Relaxed surfaces of PbSn3Te4 (Pm-3m)

Miller indices refer to the conventional cell with roughly a = 6.4 Å. A slab's termination, or an adsorbate's site, needn't be the most stable one. Unless it was free, the lattice is the bulk crystal's, which may come from another functional.

A (211) slab (4 Pb, 12 Sn and 16 Te atoms), relaxed in r2SCAN+rVV10 with the first 16 atoms held:
32
Lattice="9.0154 0 0 0 11.0416 0 0 0 26.1314" pbc="T T F"
Sn 2.254 0 11.114
Sn 6.762 0 11.114
Te 2.254 5.521 11.114
Te 6.762 5.521 11.114
Pb 0 3.681 12.415
Sn 4.508 3.681 12.415
Te 0 9.201 12.415
Te 4.508 9.201 12.415
Te 2.254 1.84 13.716
Te 6.762 1.84 13.716
Sn 2.254 7.361 13.716
Sn 6.762 7.361 13.716
Sn 0 0 15.018
Pb 4.508 0 15.018
Te 0 5.521 15.018
Te 4.508 5.521 15.018
Pb 0.071 10.947 7.476
Te 2.249 9.29 8.613
Te 6.802 9.341 8.57
Sn 2.34 3.546 8.9
Te 0.04 1.878 9.758
Sn 8.983 7.647 9.846
Te 4.463 1.863 9.98
Pb 4.597 7.393 9.973
Sn 2.127 3.654 16.06
Te 2.236 9.107 16.178
Sn 6.778 3.403 16.296
Te 6.78 9.124 16.356
Sn 4.433 7.507 17.235
Te 8.983 1.715 17.52
Te 4.546 1.824 17.59
Sn 6.696 0.133 18.527
